Relaxed structures: BaRuP

In BaRuP, every P atom was replaced by As or Sb. Each began in the structure of BaRuP, and the atoms and the lattice relaxed within its symmetry.

BaRuP (P4/nmm), relaxed in r2SCAN+D3(BJ) (our DFT code):
{"group": "P4/nmm", "origin": 2, "cell": {"a": 4.037, "c": 9.868}, "sites": [["Ba", "2c", 0.25, 0.25, 0.7117], ["P", "2c", 0.25, 0.25, 0.1171], ["Ru", "2a", 0.25, 0.75, 0]]}

BaRuP (P4/nmm), relaxed in mBEEF (VASP):
{"group": "P4/nmm", "origin": 2, "cell": {"a": 4.045, "c": 10.019}, "sites": [["Ba", "2c", 0.25, 0.25, 0.719], ["P", "2c", 0.25, 0.25, 0.1142], ["Ru", "2a", 0.25, 0.75, 0]]}

BaRuP (P4/nmm), relaxed in AM05 (SIESTA):
{"group": "P4/nmm", "origin": 2, "cell": {"a": 4.044, "c": 9.313}, "sites": [["Ba", "2c", 0.25, 0.25, 0.7047], ["P", "2c", 0.25, 0.25, 0.1263], ["Ru", "2a", 0.25, 0.75, 0]]}

BaRuAs (P4/nmm), relaxed in mBEEF (VASP):
{"group": "P4/nmm", "origin": 2, "cell": {"a": 4.185, "c": 9.95}, "sites": [["As", "2c", 0.25, 0.25, 0.1222], ["Ba", "2c", 0.25, 0.25, 0.7188], ["Ru", "2a", 0.25, 0.75, 0]]}

BaRuAs (P4/nmm), relaxed in AM05 (SIESTA) (doubtful: it relaxed to a cell whose proportions differ from the given one's by over 8%):
{"group": "P4/nmm", "origin": 2, "cell": {"a": 4.204, "c": 9.058}, "sites": [["As", "2c", 0.25, 0.25, 0.1409], ["Ba", "2c", 0.25, 0.25, 0.7027], ["Ru", "2a", 0.25, 0.75, 0]]}

BaRuSb (P4/nmm), relaxed in PBEsol (our DFT code):
{"group": "P4/nmm", "origin": 2, "cell": {"a": 4.512, "c": 7.974}, "sites": [["Ba", "2c", 0.25, 0.25, 0.6826], ["Ru", "2a", 0.25, 0.75, 0], ["Sb", "2c", 0.25, 0.25, 0.169]]}

BaRuSb (P4/nmm), relaxed in r2SCAN+D3(BJ) (our DFT code):
{"group": "P4/nmm", "origin": 2, "cell": {"a": 4.551, "c": 7.933}, "sites": [["Ba", "2c", 0.25, 0.25, 0.6803], ["Ru", "2a", 0.25, 0.75, 0], ["Sb", "2c", 0.25, 0.25, 0.1689]]}

BaRuSb (P4/nmm), relaxed in mBEEF (VASP):
{"group": "P4/nmm", "origin": 2, "cell": {"a": 4.521, "c": 8.47}, "sites": [["Ba", "2c", 0.25, 0.25, 0.6965], ["Ru", "2a", 0.25, 0.75, 0], ["Sb", "2c", 0.25, 0.25, 0.1555]]}

BaRuSb (P4/nmm), relaxed in AM05 (SIESTA):
{"group": "P4/nmm", "origin": 2, "cell": {"a": 4.548, "c": 7.899}, "sites": [["Ba", "2c", 0.25, 0.25, 0.6852], ["Ru", "2a", 0.25, 0.75, 0], ["Sb", "2c", 0.25, 0.25, 0.1731]]}

BaRuAs (P4/nmm), held on the lattice of BaRuP, relaxed in r2SCAN (our DFT code):
{"group": "P4/nmm", "origin": 2, "cell": {"a": 4.056, "c": 10.006}, "sites": [["As", "2c", 0.25, 0.25, 0.1312], ["Ba", "2c", 0.25, 0.25, 0.7041], ["Ru", "2a", 0.25, 0.75, 0]]}

BaRuAs (P4/nmm), held on the lattice of BaRuP, relaxed in PBEsol (our DFT code):
{"group": "P4/nmm", "origin": 2, "cell": {"a": 4.025, "c": 9.699}, "sites": [["As", "2c", 0.25, 0.25, 0.1374], ["Ba", "2c", 0.25, 0.25, 0.7007], ["Ru", "2a", 0.25, 0.75, 0]]}

BaRuAs (P4/nmm), held on the lattice of BaRuP, relaxed in r2SCAN+D3(BJ) (our DFT code):
{"group": "P4/nmm", "origin": 2, "cell": {"a": 4.037, "c": 9.869}, "sites": [["As", "2c", 0.25, 0.25, 0.1339], ["Ba", "2c", 0.25, 0.25, 0.7002], ["Ru", "2a", 0.25, 0.75, 0]]}

BaRuAs (P4/nmm), held on the lattice of BaRuP, relaxed in mBEEF (VASP):
{"group": "P4/nmm", "origin": 2, "cell": {"a": 4.045, "c": 10.019}, "sites": [["As", "2c", 0.25, 0.25, 0.1279], ["Ba", "2c", 0.25, 0.25, 0.7084], ["Ru", "2a", 0.25, 0.75, 0]]}

BaRuAs (P4/nmm), held on the lattice of BaRuP, relaxed in HSE06 (our DFT code):
{"group": "P4/nmm", "origin": 2, "cell": {"a": 4.05, "c": 9.923}, "sites": [["As", "2c", 0.25, 0.25, 0.1287], ["Ba", "2c", 0.25, 0.25, 0.7066], ["Ru", "2a", 0.25, 0.75, 0]]}

BaRuAs (P4/nmm), held on the lattice of BaRuP, relaxed in AM05 (SIESTA):
{"group": "P4/nmm", "origin": 2, "cell": {"a": 4.044, "c": 9.316}, "sites": [["As", "2c", 0.25, 0.25, 0.1458], ["Ba", "2c", 0.25, 0.25, 0.6946], ["Ru", "2a", 0.25, 0.75, 0]]}
